Relaxed structures from a DFT study of Re on C's site in SiC (P63mc)

They can include metastable forms and reference structures, such as a clean host or a free molecule. Learned potentials proposed many of the starting structures, and made any amorphous part.

A periodic cell (C47ReSi48, charge +4, atomic moments summing to 0.8 μB), relaxed in r2SCAN:
96
Lattice="0 0 10.0772 9.2335 5.3309 0 0 10.6619 0" pbc="T T T"
Si 3.066 5.344 0.012
Si 6.137 5.341 0.005
Si 4.593 8.003 0
Si 6.139 10.681 0
Si 9.217 10.674 0.005
Si 7.679 13.334 0.011
C 7.542 8.085 1.815
C 1.532 2.674 1.925
C 4.674 2.719 1.865
C 3.065 5.328 1.901
C 9.224 5.334 1.926
C 6.146 5.352 1.898
C 1.522 7.922 1.863
C 4.575 8.013 1.894
C 3.047 10.68 1.925
C 6.122 10.691 1.894
C 9.211 10.662 1.897
C 7.692 13.344 1.901
Si 9.018 7.232 2.186
Si 1.548 9.62 2.425
Si 3.215 12.506 2.424
Si 7.648 4.439 2.548
Si 1.519 4.485 2.548
Si 4.611 4.476 2.529
Si 3.07 7.09 2.527
Si 6.09 7.116 2.509
Si 4.618 9.773 2.545
Si 7.656 9.825 2.507
Si 9.201 12.427 2.529
Si 6.167 12.454 2.527
Re 1.27 1.043 3.615
C 7.653 4.418 4.434
C 1.54 4.492 4.433
C 4.605 4.455 4.421
C 3.07 7.125 4.42
C 6.157 7.099 4.404
C 1.564 9.74 4.421
C 4.642 9.759 4.427
C 7.706 9.777 4.403
C 3.117 12.434 4.425
C 6.139 12.438 4.418
C 9.216 12.442 4.422
Si 4.644 2.705 5.075
Si 6.137 5.326 5.069
Si 3.088 5.36 5.069
Si 1.519 7.953 5.076
Si 4.594 7.995 5.063
Si 7.507 8.106 5.112
Si 3.168 10.611 5.12
Si 6.147 10.683 5.063
Si 9.229 10.682 5.068
Si 7.675 13.305 5.069
Si 1.636 2.812 5.16
Si 9.157 15.833 5.162
C 4.607 2.675 6.945
C 3.072 5.341 6.944
C 6.141 5.339 6.94
C 1.526 8.002 6.946
C 4.602 7.998 6.933
C 7.702 7.993 6.93
C 6.148 10.674 6.933
C 9.22 10.671 6.94
C 7.684 13.329 6.944
C 1.534 2.681 6.975
C 9.218 5.329 6.977
C 3.072 10.666 6.957
Si 1.534 0.893 7.565
Si 3.089 3.58 7.591
Si 6.155 3.564 7.573
Si 1.531 6.217 7.573
Si 4.606 6.226 7.58
Si 7.667 6.213 7.576
Si 3.066 8.879 7.579
Si 6.114 8.91 7.558
Si 9.226 8.914 7.576
Si 4.618 11.566 7.579
Si 7.685 11.558 7.58
Si 9.217 14.195 7.592
C 6.115 8.911 9.431
C 1.528 0.897 9.457
C 3.071 3.565 9.48
C 6.156 3.571 9.457
C 1.526 6.213 9.457
C 4.604 6.23 9.469
C 7.682 6.234 9.465
C 3.057 8.894 9.47
C 9.216 8.892 9.465
C 4.601 11.567 9.47
C 7.681 11.56 9.469
C 9.222 14.219 9.479
Si 1.532 2.669 10.042
Si 9.228 5.337 10.042
Si 7.636 8.032 9.999
Si 4.627 2.689 10.053
Si 1.524 7.977 10.054
Si 3.061 10.673 10.054

A periodic cell (C47ReSi48, charge +5), relaxed in r2SCAN:
96
Lattice="0 0 10.0772 9.2335 5.3309 0 0 10.6619 0" pbc="T T T"
Si 3.067 5.344 0.011
Si 6.137 5.34 0.006
Si 4.598 7.997 0.002
Si 6.146 10.68 0.002
Si 9.217 10.673 0.007
Si 7.678 13.333 0.01
C 7.564 8.072 1.841
C 0.004 0.011 1.922
C 1.531 2.66 1.919
C 4.676 2.718 1.866
C 3.068 5.324 1.9
C 6.152 5.35 1.899
C 1.522 7.919 1.864
C 4.583 8.006 1.895
C 3.064 10.669 1.916
C 6.13 10.688 1.896
C 9.214 10.658 1.899
C 7.696 13.344 1.899
Si 9.043 7.219 2.221
Si 1.553 9.629 2.36
Si 3.206 12.497 2.353
Si 4.613 4.477 2.528
Si 3.075 7.088 2.525
Si 6.097 7.112 2.513
Si 4.63 9.765 2.536
Si 7.661 9.822 2.512
Si 9.201 12.424 2.529
Si 6.171 12.452 2.527
Si 7.648 4.437 2.553
Si 1.521 4.486 2.551
Re 1.327 1.015 3.639
C 3.093 1.797 4.435
C 7.649 4.426 4.434
C 1.529 4.492 4.432
C 4.6 4.46 4.417
C 3.066 7.125 4.417
C 6.151 7.101 4.409
C 1.532 9.749 4.427
C 4.639 9.761 4.419
C 7.7 9.78 4.407
C 6.137 12.442 4.416
C 9.212 12.445 4.42
Si 4.653 2.716 5.071
Si 6.131 5.329 5.073
Si 3.082 5.359 5.07
Si 1.515 7.942 5.072
Si 4.586 7.992 5.068
Si 7.463 8.13 5.14
Si 3.183 10.603 5.129
Si 6.146 10.691 5.069
Si 9.223 10.685 5.072
Si 7.673 13.31 5.071
Si 1.623 2.823 5.168
Si 9.142 15.839 5.172
C 4.601 2.674 6.942
C 3.068 5.342 6.943
C 6.139 5.34 6.942
C 1.524 8.007 6.942
C 4.6 8 6.936
C 7.695 7.996 6.944
C 6.147 10.675 6.936
C 9.218 10.672 6.942
C 7.682 13.331 6.943
C 1.524 2.683 6.978
C 9.213 5.334 6.981
C 3.07 10.669 6.958
Si 1.528 0.896 7.562
Si 3.083 3.582 7.587
Si 6.155 3.567 7.571
Si 1.528 6.216 7.571
Si 4.603 6.226 7.582
Si 7.661 6.215 7.583
Si 3.066 8.874 7.576
Si 6.108 8.914 7.571
Si 9.221 8.917 7.582
Si 4.623 11.569 7.577
Si 7.686 11.561 7.583
Si 9.215 14.198 7.591
C 1.534 0.894 9.449
C 6.121 8.907 9.444
C 3.072 3.565 9.477
C 6.156 3.572 9.456
C 1.526 6.212 9.456
C 4.604 6.228 9.469
C 7.682 6.234 9.47
C 3.06 8.889 9.467
C 9.215 8.891 9.471
C 4.606 11.567 9.469
C 7.684 11.56 9.47
C 9.222 14.217 9.48
Si 1.531 2.665 10.022
Si 4.628 2.691 10.043
Si 9.232 5.34 10.025
Si 1.525 7.976 10.043
Si 7.642 8.027 10.016
Si 3.069 10.668 10.031

A periodic cell (C47ReSi48, charge +3), relaxed in r2SCAN:
96
Lattice="0 0 10.0772 9.2335 5.3309 0 0 10.6619 0" pbc="T T T"
Si 1.531 2.704 0.042
Si 0 5.342 0.023
Si 3.072 5.34 0.023
Si 1.546 7.994 0.04
Si 4.607 7.996 0.024
Si 3.079 10.649 0.039
Si 6.141 10.653 0.023
Si 4.602 13.313 0.023
Si 7.651 13.307 0.044
Re 8.649 5.661 1.224
C 1.608 2.727 1.932
C 0.029 5.311 1.908
C 6.267 5.346 1.86
C 3.132 5.354 1.906
C 7.732 7.877 1.859
C 1.517 7.999 1.914
C 4.62 7.988 1.908
C 6.157 10.591 1.905
C 3.06 10.669 1.914
C 7.668 13.226 1.933
C 4.644 13.303 1.909
Si 4.641 4.405 2.539
Si 3.083 7.123 2.545
Si 4.601 9.75 2.544
Si 1.456 9.813 2.502
Si 7.732 9.757 2.538
Si 1.592 4.481 2.557
Si 0.003 7.073 2.552
Si 6.147 7.105 2.556
Si 3.103 12.442 2.553
Si 6.143 12.36 2.557
Si 0.135 1.93 2.701
Si 7.622 14.901 2.7
C 3.08 1.778 4.441
C 4.622 4.436 4.421
C 1.549 4.453 4.441
C 3.076 7.112 4.432
C 6.159 7.099 4.438
C 1.513 9.782 4.434
C 4.607 9.763 4.431
C 7.697 9.761 4.42
C 6.146 12.415 4.442
C 9.228 12.427 4.441
C 0.017 1.799 4.532
C 7.678 15.069 4.53
Si 1.535 7.989 5.038
Si 3.078 10.659 5.037
Si 1.579 2.697 5.085
Si 0.004 5.323 5.063
Si 3.083 5.34 5.057
Si 6.128 5.328 5.066
Si 4.607 7.996 5.06
Si 7.678 8.013 5.066
Si 6.145 10.643 5.056
Si 0.002 10.654 5.065
Si 4.62 13.318 5.063
Si 7.681 13.269 5.085
C 4.612 2.664 6.95
C 3.076 5.331 6.944
C 6.122 5.321 6.942
C 1.545 7.981 6.937
C 4.605 7.997 6.946
C 7.682 8.021 6.942
C 3.091 10.656 6.935
C 6.15 10.654 6.943
C 9.227 10.658 6.949
C 1.553 2.701 6.956
C 7.666 13.29 6.957
C 9.232 15.988 7.076
Si 1.649 0.964 7.517
Si 7.585 6.277 7.496
Si 9.218 14.078 7.519
Si 0.001 3.568 7.58
Si 3.097 3.574 7.596
Si 1.54 6.202 7.581
Si 4.588 6.23 7.577
Si 3.075 8.882 7.583
Si 6.128 8.896 7.577
Si 7.682 11.516 7.595
Si 4.628 11.55 7.58
Si 6.139 14.2 7.58
Si 0.021 10.647 9.084
C 7.625 6.255 9.391
C 1.546 0.923 9.482
C 0 3.565 9.47
C 3.075 3.561 9.487
C 1.533 6.229 9.475
C 4.598 6.227 9.466
C 3.064 8.888 9.477
C 6.137 8.89 9.466
C 4.603 11.544 9.475
C 7.683 11.543 9.487
C 6.141 14.204 9.469
C 9.202 14.19 9.488
Si 6.101 5.307 10.04
Si 7.683 8.046 10.04

A periodic cell (C91ReSi92, charge +3), relaxed in r2SCAN:
184
Lattice="1.5389 7.9964 10.0772 10.7724 7.9964 0 -9.2335 10.6619 0" pbc="T T T"
Si 1.537 2.711 0.018
Si 3.083 5.344 0.004
Si 6.142 5.317 0
Si 0.006 5.353 0.001
Si -4.618 7.995 0.01
Si -1.539 7.997 0.01
Si 1.541 8 0.006
Si -6.15 10.654 0.023
Si -3.084 10.656 0.015
Si 0 10.656 0.014
Si 3.076 10.659 0.009
Si 6.147 10.667 -0.001
Si -4.618 13.328 0.013
Si -1.548 13.312 0.012
Si 1.538 13.319 0.012
Si 4.617 13.328 0.01
Si -0.042 15.97 0.021
Si 3.087 15.989 0.023
Re 0.946 18.996 1.212
C 7.809 8.019 1.836
C 9.272 10.557 1.835
C 1.606 2.736 1.907
C 0.02 5.33 1.895
C 3.108 5.358 1.897
C -4.625 7.985 1.893
C -1.535 7.988 1.9
C 1.558 7.993 1.901
C 4.665 8.001 1.891
C -3.095 10.648 1.898
C 0.001 10.648 1.904
C -6.185 10.677 1.894
C 3.086 10.651 1.901
C 6.172 10.658 1.89
C -4.602 13.33 1.898
C -1.547 13.291 1.896
C 1.542 13.307 1.895
C 4.617 13.328 1.894
C 7.712 13.294 1.886
C -0.029 15.899 1.908
C -3.06 15.98 1.89
C 3.045 16.003 1.893
Si -1.505 4.443 2.516
Si 1.583 4.494 2.538
Si -3.075 7.097 2.521
Si 0.01 7.115 2.527
Si 3.105 7.12 2.529
Si 6.182 7.075 2.521
Si -4.635 9.763 2.53
Si -1.548 9.767 2.523
Si 1.544 9.767 2.527
Si 4.632 9.777 2.523
Si 7.694 9.776 2.541
Si -3.08 12.418 2.53
Si 0.001 12.423 2.525
Si 3.084 12.431 2.522
Si 6.156 12.437 2.525
Si -6.125 12.452 2.539
Si -1.562 15.039 2.542
Si -4.606 15.104 2.529
Si 1.539 15.066 2.537
Si 4.605 15.109 2.528
Si 2.996 17.813 2.489
Si 10.908 9.939 2.68
Si -0.075 17.568 2.681
C 1.552 4.45 4.429
C 0.006 7.107 4.44
C 3.088 7.112 4.44
C -4.631 9.771 4.418
C -1.546 9.771 4.417
C 1.541 9.768 4.441
C 4.625 9.775 4.417
C 7.705 9.767 4.423
C -6.153 12.444 4.429
C -3.08 12.433 4.422
C 0 12.441 4.417
C 3.077 12.442 4.414
C 6.153 12.437 4.416
C 9.233 12.424 4.401
C -4.608 15.103 4.422
C -1.543 15.09 4.431
C 1.532 15.099 4.426
C 4.605 15.108 4.416
C 7.686 15.097 4.41
C -3.06 17.769 4.408
C 3.049 17.784 4.399
C -0.017 17.74 4.497
C 1.556 20.463 4.496
Si -0.002 5.317 5.024
Si -1.558 7.994 5.017
Si 1.547 7.995 5.029
Si 4.636 8.004 5.026
Si -3.091 10.659 5.037
Si -0.01 10.672 5.019
Si 3.087 10.676 5.021
Si 6.158 10.667 5.046
Si -1.544 13.316 5.048
Si 1.539 13.325 5.043
Si 4.613 13.333 5.039
Si 7.686 13.324 5.032
Si -6.138 15.988 5.038
Si 3.067 15.999 5.037
Si 6.143 15.992 5.036
Si 4.605 18.658 5.038
Si 9.226 10.667 5.072
Si -4.609 13.323 5.051
Si -3.071 15.985 5.051
Si -0.005 15.952 5.091
Si -1.547 18.66 5.076
Si 1.54 18.655 5.069
Si 3.111 21.341 5.09
C -3.086 10.661 6.926
C -0.007 10.688 6.91
C 3.086 10.695 6.912
C 6.156 10.663 6.934
C -4.613 13.325 6.937
C -1.541 13.332 6.934
C 1.539 13.333 6.931
C 4.617 13.336 6.928
C 7.69 13.321 6.921
C 10.745 13.3 6.912
C -6.139 15.976 6.931
C -3.08 15.997 6.937
C 3.072 16 6.928
C 6.146 15.992 6.924
C 9.205 15.981 6.907
C -4.59 18.656 6.922
C -1.54 18.657 6.95
C 1.535 18.658 6.946
C 4.609 18.656 6.929
C -0.009 21.318 6.947
C -0.003 15.983 6.96
C 3.085 21.325 6.96
C 1.544 7.991 7.053
Si -0.105 8.943 7.466
Si 3.186 8.962 7.489
Si -1.563 11.567 7.549
Si 1.542 11.572 7.549
Si 9.214 14.201 7.547
Si -7.708 16.747 7.494
Si 7.664 16.888 7.547
Si 7.69 11.55 7.571
Si 4.633 11.575 7.564
Si -3.079 14.217 7.567
Si -0.001 14.212 7.575
Si 3.079 14.226 7.56
Si 6.153 14.22 7.556
Si -4.607 16.878 7.572
Si -1.54 16.878 7.58
Si 1.539 16.879 7.576
Si 4.609 16.882 7.561
Si -0.001 19.54 7.58
Si 3.078 19.539 7.577
Si 6.147 19.544 7.563
Si -3.06 19.556 7.578
Si 1.529 22.186 7.577
Si 4.63 22.192 7.582
Si 1.561 7.983 9.074
C -1.554 11.564 9.443
C 1.543 11.566 9.445
C 9.223 14.204 9.443
C 7.677 16.887 9.443
C 10.703 16.92 9.367
C 3.089 8.924 9.453
C 4.617 11.559 9.461
C -3.082 14.22 9.46
C 0 14.215 9.465
C 3.083 14.221 9.457
C 6.159 14.217 9.453
C -4.629 16.888 9.463
C -1.545 16.879 9.468
C 1.539 16.878 9.468
C 4.615 16.881 9.459
C -3.09 19.548 9.467
C -0.005 19.538 9.469
C 3.076 19.543 9.467
C 6.15 19.548 9.46
C -1.542 22.206 9.461
C 1.532 22.206 9.466
C 4.613 22.219 9.468
C 3.047 24.846 9.456
Si -0.009 10.719 10.015
Si 9.18 15.971 10.015
Si -1.543 13.338 10.076
Si 6.147 15.991 10.074

A periodic cell (C91ReSi92, charge +1, atomic moments summing to 1.5 μB), relaxed in r2SCAN:
184
Lattice="1.5389 7.9964 10.0772 10.7724 7.9964 0 -9.2335 10.6619 0" pbc="T T T"
Si -3.08 5.331 0.001
Si 3.076 5.33 0.001
Si -4.606 7.998 0.002
Si -1.536 7.991 0.003
Si 1.533 7.992 0
Si 0.005 10.663 0
Re 1.542 17.772 1.562
C 1.54 2.599 1.868
C -0.002 5.3 1.883
C 3.063 5.308 1.888
C -4.599 7.991 1.891
C -1.536 7.984 1.887
C 1.519 7.987 1.885
C 4.56 7.993 1.883
C 7.556 8.017 1.885
C 9.233 10.598 1.867
C -6.017 10.676 1.894
C -3.023 10.665 1.884
C 0.015 10.665 1.884
C 3.074 10.667 1.883
C 6.138 10.666 1.885
C -4.6 13.331 1.886
C -1.532 13.336 1.882
C 1.54 13.335 1.884
C 4.616 13.336 1.885
C 7.702 13.303 1.886
C -3.093 15.994 1.885
C -0.007 15.993 1.885
C 3.084 15.992 1.887
Si 1.539 20.226 2.435
Si -1.529 4.393 2.509
Si 1.525 4.392 2.509
Si -3.066 7.084 2.515
Si -0.006 7.084 2.512
Si 3.042 7.091 2.513
Si 6.065 7.105 2.519
Si -4.522 9.768 2.527
Si -1.509 9.766 2.514
Si 1.541 9.768 2.51
Si 4.602 9.772 2.513
Si 7.665 9.779 2.52
Si -6.126 12.441 2.522
Si -3.063 12.439 2.52
Si 0.003 12.442 2.514
Si 3.079 12.442 2.514
Si 6.153 12.436 2.517
Si -4.625 15.098 2.518
Si -1.56 15.101 2.525
Si 4.639 15.099 2.528
Si 1.538 15.083 2.56
Si -0.345 17.745 2.724
Si 3.421 17.742 2.728
C 1.534 4.415 4.405
C -0.004 7.092 4.405
C 3.064 7.097 4.407
C -4.591 9.766 4.422
C -1.528 9.768 4.405
C 1.54 9.773 4.401
C 4.611 9.769 4.404
C 7.683 9.761 4.416
C -6.144 12.426 4.418
C -3.073 12.434 4.413
C 0.002 12.449 4.402
C 3.076 12.449 4.402
C 6.153 12.431 4.41
C 9.235 12.412 4.404
C -4.62 15.098 4.413
C -1.548 15.098 4.416
C 1.538 15.117 4.437
C 4.624 15.096 4.417
C 7.694 15.087 4.404
C -3.097 17.763 4.412
C 1.539 20.381 4.377
C 3.147 17.749 4.536
C -0.068 17.751 4.534
Si -0.003 5.312 5.022
Si -1.545 7.985 5.014
Si 1.53 7.994 5.013
Si 4.604 7.991 5.021
Si 9.242 10.631 5.017
Si -3.059 10.659 5.041
Si 0.004 10.671 5.013
Si 3.076 10.672 5.013
Si 6.149 10.658 5.035
Si -4.612 13.324 5.04
Si -1.541 13.322 5.039
Si 1.539 13.327 5.043
Si 4.62 13.32 5.037
Si 7.697 13.31 5.028
Si -6.166 15.98 5.026
Si -3.088 15.989 5.041
Si 6.166 15.983 5.042
Si 1.54 18.638 5.044
Si 3.069 21.293 5.017
Si -0.02 15.967 5.085
Si 3.097 15.966 5.086
Si -1.591 18.669 5.099
Si 4.671 18.668 5.102
C 1.535 8.013 6.91
C -3.073 10.664 6.927
C -0.002 10.686 6.89
C 3.081 10.685 6.89
C 6.153 10.661 6.923
C -4.613 13.329 6.928
C -1.54 13.331 6.926
C 1.539 13.329 6.928
C 4.617 13.33 6.923
C 7.694 13.322 6.918
C 10.77 13.326 6.918
C -6.159 15.994 6.921
C -3.078 15.994 6.928
C 6.153 15.991 6.927
C 9.214 15.987 6.894
C 1.541 18.647 6.933
C -4.606 18.655 6.9
C 0.004 21.314 6.913
C 3.075 21.314 6.914
C -0.004 15.981 6.955
C 3.079 15.98 6.955
C -1.554 18.664 6.964
C 4.637 18.664 6.965
Si -0.044 8.915 7.472
Si 3.113 8.916 7.475
Si 7.698 11.545 7.547
Si 1.539 11.552 7.543
Si 4.621 11.558 7.549
Si 9.226 14.217 7.539
Si -7.698 16.884 7.521
Si -4.616 16.885 7.545
Si 1.539 22.204 7.542
Si 4.613 22.206 7.545
Si -1.54 11.558 7.551
Si -3.077 14.219 7.559
Si -0.001 14.207 7.571
Si 3.079 14.207 7.571
Si 6.156 14.214 7.554
Si -1.543 16.88 7.572
Si 1.538 16.875 7.572
Si 4.619 16.878 7.571
Si 7.688 16.883 7.553
Si 0.004 19.545 7.561
Si 3.079 19.545 7.563
Si -3.084 19.555 7.57
Si 6.169 19.554 7.575
C 3.149 8.943 9.345
C 10.696 16.941 9.341
C 1.539 11.544 9.441
C -1.548 11.561 9.444
C 4.626 11.56 9.444
C 6.151 14.218 9.45
C 9.221 14.224 9.44
C -4.607 16.89 9.445
C 7.684 16.882 9.448
C -1.535 22.214 9.445
C 1.539 22.211 9.442
C 4.618 22.21 9.444
C 3.076 24.876 9.436
C -3.077 14.222 9.454
C 0 14.21 9.46
C 3.075 14.209 9.459
C -1.535 16.882 9.461
C 1.537 16.882 9.46
C 4.61 16.883 9.457
C -3.074 19.549 9.461
C 0.007 19.55 9.451
C 3.079 19.553 9.454
C 6.159 19.552 9.461
Si 1.536 8.167 9.687
Si 1.501 23.981 10.041
Si 4.652 23.98 10.043
Si -0.016 10.678 10.061
Si 3.094 10.677 10.061
Si 1.538 13.318 10.076
Si 7.682 13.328 10.071
Si 6.142 15.993 10.074
Si 9.22 15.995 10.066
Si -4.608 18.66 10.074
Si -1.527 18.661 10.076
Si 4.617 18.662 10.076
Si 7.693 18.66 10.075
Si -3.074 21.328 10.075
Si -0.001 21.324 10.071
Si 3.078 21.328 10.073
Si 6.162 21.326 10.076

A periodic cell (C91ReSi92, charge -1), relaxed in r2SCAN:
184
Lattice="1.5389 7.9964 10.0772 10.7724 7.9964 0 -9.2335 10.6619 0" pbc="T T T"
Si -1.53 2.637 0.011
Si -0.011 5.329 0
Si 3.078 5.326 0.002
Si -4.629 13.322 0.003
Si 3.062 16.017 0.016
Re 2.375 19.138 1.547
C 1.548 2.701 1.893
C -0.009 5.346 1.887
C 3.09 5.337 1.885
C -4.618 8.003 1.886
C -1.538 8.005 1.879
C 1.55 7.999 1.88
C 4.648 7.997 1.882
C 7.771 8.025 1.857
C -6.122 10.662 1.893
C -3.071 10.672 1.885
C 0.002 10.662 1.881
C 3.082 10.655 1.882
C 6.15 10.655 1.88
C 9.139 10.783 1.906
C -4.614 13.334 1.89
C -1.527 13.348 1.883
C 1.542 13.307 1.882
C 4.641 13.284 1.883
C 7.669 13.372 1.875
C 3.137 15.851 1.912
C -3.049 16.008 1.877
C 0.07 16.037 1.861
Si 0.307 17.943 2.373
Si -1.585 4.513 2.52
Si 1.541 4.453 2.514
Si -3.086 7.13 2.507
Si 0.005 7.119 2.505
Si 3.1 7.113 2.507
Si 6.228 7.126 2.498
Si -4.613 9.78 2.52
Si -1.537 9.78 2.508
Si 1.543 9.775 2.506
Si 4.622 9.771 2.51
Si 7.687 9.787 2.512
Si 0.002 12.441 2.506
Si 3.085 12.428 2.513
Si 6.167 12.423 2.512
Si -3.068 12.454 2.515
Si 4.658 15.034 2.528
Si -4.594 15.116 2.509
Si 1.555 15.078 2.514
Si -1.486 15.153 2.498
Si -6.15 12.449 2.566
Si 10.611 10.009 2.701
Si 3.199 17.515 2.703
C 1.548 4.465 4.407
C 0.001 7.115 4.392
C 3.095 7.115 4.397
C -4.597 9.777 4.417
C -1.534 9.778 4.399
C 1.543 9.778 4.396
C 4.621 9.775 4.405
C 7.699 9.784 4.414
C -6.162 12.44 4.444
C -3.071 12.449 4.41
C 0.003 12.446 4.397
C 3.083 12.437 4.409
C 6.16 12.431 4.41
C 9.215 12.463 4.411
C -4.598 15.109 4.4
C -1.512 15.125 4.396
C 1.557 15.099 4.417
C 4.636 15.081 4.425
C 7.687 15.109 4.397
C -3.046 17.779 4.395
C 0.064 17.805 4.359
C 3.144 17.703 4.541
C 1.511 20.528 4.54
Si -0.01 5.337 5.012
Si -1.547 7.995 5.006
Si 1.545 7.998 5.009
Si 4.639 7.997 5.019
Si -3.065 10.669 5.032
Si 0.003 10.672 5.011
Si 3.08 10.66 5.028
Si 6.159 10.657 5.035
Si -4.611 13.334 5.04
Si -1.528 13.346 5.023
Si 1.542 13.327 5.032
Si 4.624 13.312 5.043
Si 7.683 13.339 5.037
Si -6.136 15.999 5.013
Si -3.055 16.004 5.019
Si 0.03 16.032 5.003
Si 6.16 15.994 5.038
Si -1.49 18.66 5.003
Si 1.574 18.68 5.018
Si 9.2 10.703 5.096
Si 3.1 15.946 5.101
Si 4.645 18.65 5.074
Si 3.081 21.36 5.072
C 1.527 7.986 6.889
C -3.072 10.666 6.92
C -0.005 10.675 6.887
C 3.071 10.657 6.915
C 6.15 10.66 6.924
C -4.609 13.332 6.927
C -1.534 13.336 6.915
C 1.539 13.322 6.922
C 4.613 13.317 6.932
C 7.681 13.328 6.925
C 10.749 13.314 6.883
C -6.139 15.985 6.891
C -3.071 15.998 6.911
C 0.01 16.004 6.909
C 6.15 15.993 6.924
C 9.208 15.982 6.877
C -4.613 18.655 6.908
C -1.528 18.66 6.909
C 1.552 18.668 6.928
C 3.088 21.337 6.949
C 3.081 15.966 6.97
C 4.632 18.663 6.952
C -0.027 21.337 6.964
Si -0.043 8.895 7.471
Si 3.073 8.876 7.535
Si 1.529 11.544 7.546
Si -3.072 14.224 7.549
Si 0.004 14.226 7.544
Si 9.226 14.214 7.537
Si -7.704 16.837 7.475
Si -4.616 16.879 7.542
Si -1.532 16.887 7.543
Si 7.69 16.882 7.544
Si -3.073 19.544 7.546
Si 4.611 11.54 7.558
Si -1.535 11.556 7.551
Si 7.675 11.555 7.576
Si 3.075 14.197 7.577
Si 6.148 14.216 7.559
Si 1.543 16.887 7.556
Si 4.618 16.879 7.568
Si 0.003 19.547 7.556
Si 3.084 19.553 7.564
Si 6.166 19.553 7.564
Si 1.531 22.212 7.559
Si 4.626 22.219 7.568
C 10.674 16.897 9.315
C 3.045 24.782 9.318
C 3.088 8.89 9.406
C 4.611 11.548 9.45
C -1.532 11.55 9.447
C 1.519 11.551 9.441
C -3.077 14.218 9.443
C -0.002 14.222 9.442
C 9.229 14.212 9.434
C -4.622 16.869 9.44
C -1.543 16.883 9.443
C 7.677 16.883 9.436
C -3.077 19.545 9.443
C 1.529 22.195 9.447
C 3.074 14.204 9.464
C 6.151 14.216 9.451
C 1.538 16.882 9.45
C 4.615 16.879 9.457
C -0.002 19.543 9.451
C 3.082 19.546 9.455
C 6.161 19.549 9.452
C -1.553 22.213 9.464
C 4.624 22.22 9.459
Si 12.147 15.896 9.793
Si 3.048 10.68 10.056
Si -1.541 13.33 10.067
Si 7.695 13.331 10.072
Si -3.081 15.992 10.072
Si -0.004 15.997 10.069
Si 3.076 15.99 10.073
Si 6.155 15.993 10.075
Si 9.216 15.999 10.053
Si -4.612 18.628 10.055
Si -1.541 18.659 10.073
Si 1.54 18.66 10.072
Si 4.621 18.658 10.074
Si 7.7 18.658 10.07
Si -0.006 21.321 10.074
Si 3.082 21.325 10.072
Si 6.16 21.324 10.075
Si 1.538 23.969 10.057
